Relaxed structures from a DFT study of these cases:
- bis(tert-butylimido)bis(dimethylamido)molybdenum adsorbed on amorphous TiO2 with 4.1 OH per nm²
- the reaction O-H* + Mo(NtBu)2(NMe2)2 → O-Mo(NtBu)(NHtBu)(NMe2)2* (Mo(NtBu)2(NMe2)2 = bis(tert-butylimido)bis(dimethylamido)molybdenum) on amorphous TiO2 with 4.1 OH per nm²
- the reaction O-H* + Mo(NtBu)2(NMe2)2 → O-Mo(NtBu)2(NMe2)* + HNMe2 (Mo(NtBu)2(NMe2)2 = bis(tert-butylimido)bis(dimethylamido)molybdenum) on amorphous TiO2 with 4.1 OH per nm²
- the reaction Mo(NtBu)2(NMe2)2 → Mo(NtBu)2(NMe2)* + NMe2* (Mo(NtBu)2(NMe2)2 = bis(tert-butylimido)bis(dimethylamido)molybdenum) on amorphous TiO2 with 4.1 OH per nm²

They can include metastable forms and reference structures, such as a clean host or a free molecule. Learned potentials proposed many of the starting structures, and made any amorphous part.

A slab (C12H36MoN4O75Ti36), relaxed in r2SCAN+rVV10 with the first 47 atoms held:
164
Lattice="13 0 0 -6.5 11.2583 0 0 0 35" pbc="T T F"
O 7.145 3.862 6
O -3.152 5.491 6.403
O 4.19 3.112 6.476
O 3.922 0.177 6.751
Ti 8.773 4.061 6.781
O -2.293 8.465 6.923
O 9.6 2.466 7.042
Ti 5.65 3.967 7.07
Ti -2.344 6.75 7.476
Ti 3.905 1.723 7.724
O 5.365 5.664 7.66
Ti -2.189 10.043 7.885
O -0.652 6.258 7.987
Ti 9.406 1.253 8.396
O 8.118 4.448 8.43
O 4.618 8.38 8.356
O 4.009 11.092 8.418
O 5.609 2.754 8.466
O 7.615 0.843 8.588
O 2.293 1.978 8.579
O -0.467 9.516 8.633
O -3.709 9.711 8.83
Ti 5.281 6.845 9.042
O 4.681 0.531 9.054
O -3.212 6.684 9.059
O 7.301 7.459 9.077
O 1.489 4.777 9.332
O 6.505 10.214 9.358
Ti 4.756 9.804 9.48
Ti 6.247 1.338 9.596
Ti 8.244 5.801 9.605
Ti 0.102 5.889 9.558
Ti -5.104 9.102 9.731
O 9.808 2.031 9.946
O 3.756 6.204 9.909
Ti 1.299 1.832 10.098
Ti 0.307 9.35 10.187
O 2.165 9.78 10.227
O -0.526 1.768 10.281
O 6.402 5.481 10.282
O 0.693 7.411 10.531
Ti 2.87 4.807 10.566
O -1.097 5.112 10.661
O 4.293 3.589 10.766
O 5.373 8.192 10.752
O -0.17 11.157 10.923
O 1.778 0.325 10.963
O 6.782 2.567 11.08
O 8.88 5.026 11.15
Ti 10.991 1.419 11.204
O 1.811 3.084 11.339
O -1.364 8.981 11.291
O 4.389 10.711 11.282
Ti 5.809 4.26 11.444
O -4.423 8.784 11.435
Ti -2.465 4.951 11.816
Ti 2.672 10.1 11.938
O 10.689 3.069 12.125
O 1.975 5.521 12.105
O 8.802 0.682 12.177
Ti 1.52 7.306 12.285
Ti -2.856 8.586 12.291
O 4.71 5.608 12.38
Ti 5.11 7.524 12.376
O 3.139 8.136 12.384
O 0.959 9.32 12.43
O -2.497 6.775 12.475
Ti 2.174 0.104 12.738
Ti 7.463 1.789 12.659
Ti -0.734 10.361 12.694
O -2.684 10.573 12.771
O 6.832 7.059 12.954
O 11.877 1.204 13.083
Ti 1.902 3.405 13.202
O 6.323 3.902 13.321
O 6.288 0.709 13.495
O 5.461 9.039 13.46
O 2.218 1.669 13.599
O -5.543 10.412 13.667
Ti -1.427 3.017 13.835
O -2.196 4.788 13.761
O 0.476 6.891 13.837
O 0.292 3.703 13.93
H 0.331 5.935 13.947
O -3.768 8.225 14.013
Ti 7.344 8.466 13.964
O -1.022 9.137 14.036
Ti 5.272 10.835 14.002
O 8.385 2.581 14.088
O 3.255 4.082 14.229
Ti 4.805 4.96 14.201
O 3.508 10.575 14.302
Ti -3.023 6.438 14.359
O 4.497 6.716 14.707
O 8.448 5.606 14.945
H 7.14 0.333 15.045
Ti 7.483 4.105 15.03
O 10.823 2.513 15.353
Ti -0.348 8.086 15.411
O -1.863 6.964 15.555
O 7.895 0.351 15.662
O 5.863 4.546 15.703
H 1.309 5.104 15.671
O 6.845 8.196 15.669
O 5.839 11.237 15.706
Ti 9.122 1.871 15.754
O 1.417 8.779 15.755
H 2.319 6.54 15.909
H -6.229 11.105 15.911
Ti 5.162 7.641 16.142
Ti 2.651 10.045 16.098
C 1.627 5.857 16.398
O 8.224 3.192 16.509
O 4.068 9.002 16.594
H 10.969 0.479 16.721
H -0.741 4.843 16.708
O 9.998 0.53 16.86
N 0.45 6.579 16.9
O -0.807 9.112 16.917
H 2.15 5.341 17.206
H 5.653 5.627 17.202
H -1.67 8.947 17.312
C -0.479 5.59 17.466
O 5.336 6.496 17.52
H -1.396 6.07 17.799
H 0.015 11.056 17.759
N 1.836 10.056 18.197
H 7.837 0.852 18.297
H -0.017 5.07 18.313
Mo 0.971 8.11 18.276
C 0.857 11.137 18.437
H 3.867 5.113 18.811
H -2.922 8.254 18.917
N 2.322 7.28 19.017
H 3.718 9.533 18.996
H 3.291 11.252 19.148
C 2.91 10.229 19.197
H -2.298 9.873 19.329
H 2.268 4.614 19.409
N -0.293 8.159 19.462
H 0.5 11.084 19.471
H 4.906 7.3 19.649
C 3.2 5.119 19.671
C -2.566 8.893 19.73
H -2.002 6.202 20.099
C 2.922 6.56 20.12
H 2.519 10.05 20.205
C -1.358 8.25 20.429
H -3.389 9.021 20.435
H 3.67 4.568 20.489
C 4.242 7.237 20.509
C -1.749 6.857 20.933
H 4.061 8.236 20.907
H 1.047 6.041 21.063
C 1.979 6.543 21.321
H 4.731 6.644 21.285
H -0.642 10.128 21.251
H -0.938 6.404 21.502
H -2.622 6.936 21.584
H 1.749 7.56 21.64
C -0.913 9.131 21.601
H -0.055 8.693 22.108
H 2.442 6.012 22.155
H -1.729 9.228 22.321

A slab (C12H36MoN4O75Ti36), relaxed in r2SCAN+rVV10 with the first 47 atoms held:
164
Lattice="13 0 0 -6.5 11.2583 0 0 0 35" pbc="T T F"
O 7.145 3.862 6
O -3.152 5.491 6.403
O 4.19 3.112 6.476
O 3.922 0.177 6.751
Ti 8.773 4.061 6.781
O -2.293 8.465 6.923
O 9.6 2.466 7.042
Ti 5.65 3.967 7.07
Ti -2.344 6.75 7.476
Ti 3.905 1.723 7.724
O 5.365 5.664 7.66
Ti -2.189 10.043 7.885
O -0.652 6.258 7.987
Ti 9.406 1.253 8.396
O 8.118 4.448 8.43
O 4.618 8.38 8.356
O 4.009 11.092 8.418
O 5.609 2.754 8.466
O 7.615 0.843 8.588
O 2.293 1.978 8.579
O -0.467 9.516 8.633
O -3.709 9.711 8.83
Ti 5.281 6.845 9.042
O 4.681 0.531 9.054
O -3.212 6.684 9.059
O 7.301 7.459 9.077
O 1.489 4.777 9.332
O 6.505 10.214 9.358
Ti 4.756 9.804 9.48
Ti 6.247 1.338 9.596
Ti 8.244 5.801 9.605
Ti 0.102 5.889 9.558
Ti -5.104 9.102 9.731
O 9.808 2.031 9.946
O 3.756 6.204 9.909
Ti 1.299 1.832 10.098
Ti 0.307 9.35 10.187
O 2.165 9.78 10.227
O -0.526 1.768 10.281
O 6.402 5.481 10.282
O 0.693 7.411 10.531
Ti 2.87 4.807 10.566
O -1.097 5.112 10.661
O 4.293 3.589 10.766
O 5.373 8.192 10.752
O -0.17 11.157 10.923
O 1.778 0.325 10.963
O 6.772 2.563 11.074
Ti 10.993 1.421 11.204
O 8.887 5.036 11.155
O -1.399 8.988 11.237
O 4.373 10.717 11.289
O 1.809 3.08 11.351
Ti 5.809 4.26 11.441
O -4.398 8.776 11.436
Ti -2.46 4.945 11.824
Ti 2.653 10.126 11.964
O 10.677 3.057 12.14
O 1.98 5.528 12.096
O 8.758 0.712 12.153
Ti 1.529 7.301 12.277
Ti -2.832 8.583 12.315
O 4.708 5.603 12.366
Ti 5.101 7.527 12.379
O 3.127 8.152 12.371
O 0.914 9.34 12.414
O -2.458 6.769 12.498
Ti -0.765 10.437 12.593
Ti 2.14 0.093 12.745
Ti 7.444 1.822 12.678
O -2.69 10.63 12.72
O 6.818 7.036 12.973
O 11.903 1.197 13.074
Ti 1.889 3.386 13.223
O 6.335 3.889 13.316
O 6.268 0.708 13.489
O 5.46 9.021 13.475
O 2.178 1.651 13.623
O -5.526 10.358 13.692
O -2.182 4.767 13.76
O 0.488 6.828 13.824
Ti -1.438 2.986 13.854
O 0.277 3.69 13.946
H 0.254 5.888 13.915
O -1.204 9.095 13.887
Ti 7.344 8.413 14.013
Ti 5.236 10.816 13.977
O 8.346 2.549 14.138
O -3.76 8.179 14.057
O 3.267 4.048 14.226
Ti 4.794 4.972 14.183
O 3.453 10.606 14.172
Ti -2.916 6.432 14.398
O 4.396 6.712 14.647
Ti 7.505 4.163 15.027
O 8.545 5.611 14.958
H 7.048 0.34 15.116
Ti -0.348 8.197 15.152
H 4.906 1.857 15.308
O 10.759 2.465 15.348
O 1.383 8.855 15.291
O -1.622 6.848 15.544
H -2.823 10.766 15.546
O 5.918 4.733 15.673
O 6.794 8.082 15.694
O 5.787 11.21 15.686
O 7.748 0.336 15.794
Ti 9.061 1.861 15.804
H -6.298 11.026 15.927
Ti 2.585 9.976 16.007
Ti 5.086 7.546 16.132
C 4.983 1.855 16.407
O 4.034 8.959 16.439
O 8.222 3.255 16.512
C -2.812 11.118 16.588
H 10.905 0.394 16.686
H 2.855 0.57 16.707
H 5.908 2.34 16.701
O 9.931 0.443 16.804
H 4.142 2.46 16.78
O -0.779 9.07 16.763
N 4.937 0.509 16.932
H -3.007 10.259 17.23
H -1.498 8.67 17.262
H 5.377 5.65 17.549
H 0.977 7.774 17.521
O 5.014 6.543 17.637
N 1.776 9.707 17.974
Mo -0.112 10.959 18.027
H 2.576 7.769 18.278
C 1.6 8.265 18.259
H 6.68 3.779 18.401
N 7.113 1.168 18.667
H 9.049 3.037 18.79
H -2.991 8.426 18.932
H 2.887 11.23 18.945
H 3.615 9.611 19.023
C 2.675 10.175 19.054
H 1.129 8.138 19.24
H 5.336 3.021 19.282
N -0.977 10.176 19.317
C 6.375 3.348 19.355
H -1.54 7.608 19.558
C 7.285 2.158 19.704
H -3.54 10.766 19.66
C 8.744 2.631 19.753
C -2.364 8.277 19.815
H 9.411 1.812 20.025
H 2.203 9.999 20.028
H 6.451 4.114 20.13
C -1.825 9.621 20.332
H 8.847 3.415 20.507
H -2.977 7.791 20.577
C -2.995 10.58 20.586
H 3.865 0.277 20.97
H 5.846 1.254 21.042
C 6.885 1.581 21.063
H 7.511 0.722 21.311
H -3.681 10.147 21.317
H -0.185 8.725 21.431
C -1.027 9.393 21.62
H 7 2.335 21.845
H -0.64 10.336 22.004
H -1.664 8.94 22.383

A slab (C12H36MoN4O75Ti36), relaxed in r2SCAN+rVV10 with the first 47 atoms held:
164
Lattice="13 0 0 -6.5 11.2583 0 0 0 35" pbc="T T F"
O 7.145 3.862 6
O -3.152 5.491 6.403
O 4.19 3.112 6.476
O 3.922 0.177 6.751
Ti 8.773 4.061 6.781
O -2.293 8.465 6.923
O 9.6 2.466 7.042
Ti 5.65 3.967 7.07
Ti -2.344 6.75 7.476
Ti 3.905 1.723 7.724
O 5.365 5.664 7.66
Ti -2.189 10.043 7.885
O -0.652 6.258 7.987
Ti 9.406 1.253 8.396
O 8.118 4.448 8.43
O 4.618 8.38 8.356
O 4.009 11.092 8.418
O 5.609 2.754 8.466
O 7.615 0.843 8.588
O 2.293 1.978 8.579
O -0.467 9.516 8.633
O -3.709 9.711 8.83
Ti 5.281 6.845 9.042
O 4.681 0.531 9.054
O -3.212 6.684 9.059
O 7.301 7.459 9.077
O 1.489 4.777 9.332
O 6.505 10.214 9.358
Ti 4.756 9.804 9.48
Ti 6.247 1.338 9.596
Ti 8.244 5.801 9.605
Ti 0.102 5.889 9.558
Ti -5.104 9.102 9.731
O 9.808 2.031 9.946
O 3.756 6.204 9.909
Ti 1.299 1.832 10.098
Ti 0.307 9.35 10.187
O 2.165 9.78 10.227
O -0.526 1.768 10.281
O 6.402 5.481 10.282
O 0.693 7.411 10.531
Ti 2.87 4.807 10.566
O -1.097 5.112 10.661
O 4.293 3.589 10.766
O 5.373 8.192 10.752
O -0.17 11.157 10.923
O 1.778 0.325 10.963
O 6.772 2.559 11.085
Ti 10.991 1.421 11.207
O 8.875 5.028 11.151
O -1.409 8.995 11.22
O 1.819 3.071 11.349
O 4.387 10.708 11.306
Ti 5.812 4.256 11.445
O -4.376 8.776 11.421
Ti -2.471 4.946 11.815
Ti 2.659 10.111 11.992
O 10.665 3.071 12.125
O 1.974 5.514 12.096
O 8.764 0.718 12.16
Ti 1.502 7.28 12.289
Ti -2.813 8.573 12.317
O 4.704 5.568 12.408
Ti 5.081 7.489 12.359
O 3.114 8.11 12.355
O 0.912 9.354 12.428
O -2.485 6.76 12.503
Ti -0.764 10.445 12.584
Ti 2.116 0.047 12.719
Ti 7.463 1.834 12.69
O -2.694 10.64 12.735
O 6.828 6.987 12.941
O 11.858 1.234 13.057
Ti 1.867 3.343 13.215
O 6.363 3.867 13.33
O 6.285 0.711 13.496
O -5.645 10.27 13.504
O 2.065 1.597 13.616
O 5.382 8.852 13.59
Ti -1.441 2.996 13.843
O -2.234 4.76 13.761
O 0.466 6.86 13.83
O -1.236 9.035 13.808
O 0.259 3.716 13.918
H 0.248 5.919 13.942
Ti 5.316 10.772 13.873
Ti 7.302 8.351 13.997
O 8.408 2.568 14.149
O -3.795 8.166 14.067
O 3.373 10.414 14.071
O 3.278 3.947 14.209
Ti 4.786 4.892 14.217
Ti -2.967 6.415 14.404
O 4.349 6.595 14.774
H 7.128 0.362 15.049
O 8.5 5.582 15.014
Ti 7.503 4.103 15.068
Ti -0.483 8.263 15.216
O 10.816 2.519 15.395
O 1.307 8.797 15.421
O -1.671 6.842 15.543
O 5.686 11.149 15.464
O 7.895 0.341 15.652
O 5.878 4.54 15.716
O 6.786 8.045 15.715
Ti 9.139 1.868 15.797
Ti 2.573 9.984 15.767
Ti 5.065 7.587 16.119
H 10.995 0.33 16.27
O 8.228 3.163 16.566
O 4.034 9.029 16.606
O -1.144 9.348 16.55
H -2.102 9.427 16.597
O 10.091 0.379 16.746
H 6.063 10.446 17
H 5.498 5.619 17.282
O 5.179 6.499 17.56
H 1.022 0.848 17.664
H -0.662 1.395 17.748
H 0.448 8.453 17.927
H 0.075 10.802 17.88
H 2.106 7.792 17.978
N 1.978 9.904 17.996
N 6.103 10.577 18.026
H -4.929 9.807 18.074
C 0.067 0.714 18.181
H 7.896 0.663 18.276
C 1.448 8.577 18.347
H 6.794 8.617 18.403
C 1.008 10.917 18.435
C 7.109 9.644 18.568
Mo 3.964 10.201 18.618
H 0.191 0.936 19.239
H 9.277 2.714 19.242
H 11.038 2.838 19.35
H 1.368 8.482 19.436
H 0.802 10.793 19.505
H 3.948 6.157 19.59
N 4.18 8.779 19.6
H 7.221 9.818 19.637
N 10.286 0.284 19.71
C 10.125 2.685 19.928
H 6.192 7.17 20.244
H 2.46 6.769 20.334
C 3.528 6.615 20.485
H 10.023 3.51 20.637
C 10.172 1.344 20.673
H 8.009 1.228 20.829
C 4.238 7.945 20.773
H -0.695 1.469 21.082
C 5.712 7.662 21.09
H 3.66 5.941 21.334
H 6.242 8.587 21.318
C 8.88 1.15 21.478
C 11.374 1.308 21.625
H 2.53 8.888 21.716
H 8.872 0.173 21.962
H 5.773 7.005 21.959
C 3.572 8.661 21.95
H 11.433 0.35 22.141
H 8.811 1.924 22.245
H 4.087 9.597 22.17
H 11.277 2.1 22.371
H 3.598 8.029 22.841

A slab (C12H36MoN4O75Ti36), relaxed in r2SCAN+rVV10 with the first 47 atoms held:
164
Lattice="13 0 0 -6.5 11.2583 0 0 0 35" pbc="T T F"
O 7.145 3.862 6
O -3.152 5.491 6.403
O 4.19 3.112 6.476
O 3.922 0.177 6.751
Ti 8.773 4.061 6.781
O -2.293 8.465 6.923
O 9.6 2.466 7.042
Ti 5.65 3.967 7.07
Ti -2.344 6.75 7.476
Ti 3.905 1.723 7.724
O 5.365 5.664 7.66
Ti -2.189 10.043 7.885
O -0.652 6.258 7.987
Ti 9.406 1.253 8.396
O 8.118 4.448 8.43
O 4.618 8.38 8.356
O 4.009 11.092 8.418
O 5.609 2.754 8.466
O 7.615 0.843 8.588
O 2.293 1.978 8.579
O -0.467 9.516 8.633
O -3.709 9.711 8.83
Ti 5.281 6.845 9.042
O 4.681 0.531 9.054
O -3.212 6.684 9.059
O 7.301 7.459 9.077
O 1.489 4.777 9.332
O 6.505 10.214 9.358
Ti 4.756 9.804 9.48
Ti 6.247 1.338 9.596
Ti 8.244 5.801 9.605
Ti 0.102 5.889 9.558
Ti -5.104 9.102 9.731
O 9.808 2.031 9.946
O 3.756 6.204 9.909
Ti 1.299 1.832 10.098
Ti 0.307 9.35 10.187
O 2.165 9.78 10.227
O -0.526 1.768 10.281
O 6.402 5.481 10.282
O 0.693 7.411 10.531
Ti 2.87 4.807 10.566
O -1.097 5.112 10.661
O 4.293 3.589 10.766
O 5.373 8.192 10.752
O -0.17 11.157 10.923
O 1.778 0.325 10.963
O 6.77 2.568 11.092
Ti 10.986 1.428 11.195
O 8.9 5.039 11.155
O 1.815 3.079 11.337
O -1.386 8.979 11.253
O 4.394 10.725 11.272
Ti 5.803 4.26 11.447
O -4.396 8.778 11.437
Ti -2.455 4.96 11.837
Ti 2.672 10.123 11.942
O 8.783 0.717 12.147
O 10.688 3.063 12.147
O 1.96 5.517 12.098
Ti 1.507 7.297 12.293
Ti -2.819 8.58 12.324
O 4.672 5.594 12.364
Ti 5.058 7.51 12.356
O 3.126 8.133 12.355
O 0.951 9.328 12.422
O -2.463 6.765 12.525
Ti 2.168 0.076 12.723
Ti 7.441 1.791 12.675
Ti -0.732 10.336 12.685
O -2.69 10.597 12.75
O 6.781 6.999 12.981
O 11.914 1.195 13.079
Ti 1.884 3.375 13.204
O 6.293 3.904 13.334
O 5.436 9.007 13.445
O 6.292 0.677 13.509
O 2.194 1.636 13.585
O -5.595 10.36 13.616
O -2.204 4.768 13.8
Ti -1.462 3.02 13.866
O 0.268 3.65 13.917
O 0.505 6.893 13.861
O -1.161 9.022 13.904
Ti 5.428 10.825 13.91
H 0.35 5.944 14
O -3.806 8.194 14.047
Ti 7.312 8.386 13.976
O 3.478 10.544 14.026
O 8.339 2.588 14.132
O 3.233 4.046 14.238
Ti 4.755 4.971 14.191
Ti -2.987 6.454 14.419
O 4.35 6.719 14.655
O 8.458 5.621 14.922
Ti 7.442 4.162 15.032
H 7.092 0.398 15.051
O 10.78 2.435 15.368
Ti -0.303 8.193 15.412
O 1.338 9.037 15.366
O -1.809 6.884 15.646
Ti 2.718 10.138 15.636
O 7.837 0.402 15.684
O 5.846 4.686 15.693
O 6.71 8.178 15.672
O 5.791 11.153 15.661
Ti 9.052 1.926 15.803
H 1.529 5.439 15.801
H -0.205 5.037 15.985
Ti 5.002 7.619 16.109
H 6.289 10.463 16.124
O 3.968 9.049 16.428
O 8.177 3.268 16.538
C 0.665 5.467 16.478
O 9.844 0.412 16.84
O -1.083 9.15 16.806
H 10.817 0.403 16.852
N 0.387 6.834 16.915
H 2.453 7.201 17.1
H 0.905 4.835 17.34
H 7.717 6.822 17.262
H -4.542 9.162 17.317
H -0.592 9.73 17.396
H 5.362 5.706 17.467
O 5.002 6.598 17.595
H -1.536 2.8 17.71
C 1.54 7.286 17.692
H 8.779 5.56 17.905
Mo -1.548 7.001 18.049
N -3.457 7.509 18.039
H 1.423 8.322 18.009
C 8.432 6.579 18.053
C -3.912 8.876 18.171
H -3.074 9.568 18.212
H 0.042 3.148 18.417
N -1.696 5.306 18.462
C -1.011 2.982 18.648
H 1.665 6.669 18.59
H 9.34 3.57 18.969
H 7.89 6.637 19.011
H -4.52 8.993 19.082
H -1.087 2.093 19.279
C -1.614 4.191 19.373
N -0.928 7.867 19.428
H 0.503 10.133 19.544
H -1.231 10.494 19.714
C 9.957 3.853 19.823
C -0.358 10.071 20.215
H 9.499 4.716 20.309
H 0.244 4.85 20.269
H 9.982 3.021 20.53
C -0.759 4.558 20.586
C -0.624 8.612 20.615
H 1.481 8.081 20.652
H -1.206 5.397 21.122
H -2.721 8.945 21.05
H -0.139 10.679 21.095
H -0.678 3.708 21.267
C 0.614 8.037 21.312
H 0.448 6.997 21.593
C -1.838 8.545 21.55
H -2.043 7.512 21.832
H 0.838 8.61 22.214
H -1.651 9.125 22.457

A slab (C12H36MoN4O75Ti36), relaxed in r2SCAN+rVV10 with the first 47 atoms held:
164
Lattice="13 0 0 -6.5 11.2583 0 0 0 35" pbc="T T F"
O 7.145 3.862 6
O -3.152 5.491 6.403
O 4.19 3.112 6.476
O 3.922 0.177 6.751
Ti 8.773 4.061 6.781
O -2.293 8.465 6.923
O 9.6 2.466 7.042
Ti 5.65 3.967 7.07
Ti -2.344 6.75 7.476
Ti 3.905 1.723 7.724
O 5.365 5.664 7.66
Ti -2.189 10.043 7.885
O -0.652 6.258 7.987
Ti 9.406 1.253 8.396
O 8.118 4.448 8.43
O 4.618 8.38 8.356
O 4.009 11.092 8.418
O 5.609 2.754 8.466
O 7.615 0.843 8.588
O 2.293 1.978 8.579
O -0.467 9.516 8.633
O -3.709 9.711 8.83
Ti 5.281 6.845 9.042
O 4.681 0.531 9.054
O -3.212 6.684 9.059
O 7.301 7.459 9.077
O 1.489 4.777 9.332
O 6.505 10.214 9.358
Ti 4.756 9.804 9.48
Ti 6.247 1.338 9.596
Ti 8.244 5.801 9.605
Ti 0.102 5.889 9.558
Ti -5.104 9.102 9.731
O 9.808 2.031 9.946
O 3.756 6.204 9.909
Ti 1.299 1.832 10.098
Ti 0.307 9.35 10.187
O 2.165 9.78 10.227
O -0.526 1.768 10.281
O 6.402 5.481 10.282
O 0.693 7.411 10.531
Ti 2.87 4.807 10.566
O -1.097 5.112 10.661
O 4.293 3.589 10.766
O 5.373 8.192 10.752
O -0.17 11.157 10.923
O 1.778 0.325 10.963
O 6.775 2.569 11.073
Ti 10.991 1.431 11.211
O 8.89 5.052 11.16
O 1.814 3.07 11.35
O -1.386 8.992 11.288
O 4.383 10.726 11.274
Ti 5.81 4.26 11.445
O -4.378 8.772 11.429
Ti -2.459 4.956 11.831
Ti 2.675 10.14 11.971
O 10.664 3.071 12.142
O 1.959 5.507 12.108
O 8.757 0.726 12.155
Ti 1.512 7.294 12.297
Ti -2.839 8.581 12.347
O 4.693 5.576 12.388
Ti 5.091 7.502 12.37
O 3.122 8.109 12.356
O 0.929 9.351 12.437
O -2.443 6.774 12.525
Ti -0.736 10.417 12.615
Ti 2.13 0.057 12.711
Ti 7.448 1.85 12.685
O -2.701 10.627 12.75
O 6.823 6.965 12.962
O 11.897 1.238 13.076
Ti 1.858 3.382 13.209
O 6.357 3.876 13.317
O 6.254 0.745 13.475
O 2.075 1.613 13.615
O 5.438 8.888 13.566
O -5.573 10.295 13.6
O -2.204 4.762 13.775
Ti -1.45 2.982 13.864
H 0.206 5.97 13.94
O 0.497 6.896 13.876
O 0.264 3.7 13.956
Ti 7.3 8.324 14.029
O -1.182 9.169 13.977
O 3.417 10.437 13.988
Ti 5.429 10.806 13.958
O 8.385 2.581 14.147
O -3.776 8.17 14.073
O 3.274 3.95 14.216
Ti 4.786 4.915 14.201
Ti -2.933 6.419 14.424
O 4.352 6.61 14.734
H 7.099 0.357 15.032
O 8.524 5.588 15.019
H 4.129 0.304 15.077
Ti 7.501 4.124 15.068
Ti -0.387 8.275 15.308
O 10.782 2.484 15.394
O 1.35 8.88 15.429
H 1.877 0.845 15.531
O 7.857 0.339 15.644
O -1.646 6.84 15.557
Ti 2.708 10.043 15.621
O 5.707 11.127 15.559
H 3.984 1.978 15.661
O 5.864 4.56 15.703
O 6.782 7.991 15.72
Ti 9.087 1.863 15.807
C 3.874 0.929 15.934
H -3.747 9.857 15.97
Ti 5.033 7.582 16.137
H 2.057 5.393 16.205
N 2.47 0.662 16.347
H -0.296 4.775 16.336
O 3.932 8.957 16.457
H 10.892 0.298 16.627
O 8.184 3.182 16.564
C -4.211 10.497 16.726
O 9.913 0.347 16.766
H 4.533 0.682 16.764
H -5.275 10.283 16.794
O -0.946 9.08 16.869
H 3.261 4.485 17.129
C 2.241 4.865 17.148
N 1.278 3.779 17.299
C -0.093 4.269 17.286
H -1.743 8.711 17.262
H -0.798 3.45 17.397
H 5.483 5.679 17.417
O 5.039 6.522 17.606
H -3.725 10.324 17.687
Mo 1.823 2.024 17.904
H 2.151 5.584 17.97
H -0.245 5.001 18.089
H 5.778 2.698 18.199
H 5.486 10.371 18.317
N 0.467 1.259 18.693
N 3.27 2.141 18.867
H 5.239 0.315 19.015
H 10.821 1.276 19.008
H 5.104 4.081 19.082
C 5.472 3.059 19.183
H 6.94 9.853 19.188
C 5.996 10.393 19.281
C -0.259 0.578 19.738
C 4.381 2.163 19.784
H 6.352 3.071 19.83
C 11.405 1.307 19.928
C 4.9 0.732 19.965
H 5.373 9.873 20.012
H 11.577 2.349 20.205
H 4.114 0.092 20.368
H 5.744 0.726 20.658
H 10.828 0.825 20.72
H 1.518 0.119 20.887
C 0.55 0.6 21.035
H 3.5 3.736 20.985
C 3.908 2.734 21.123
H 0.72 1.629 21.358
H 3.138 2.098 21.561
H 0.013 0.07 21.824
H 4.749 2.794 21.817
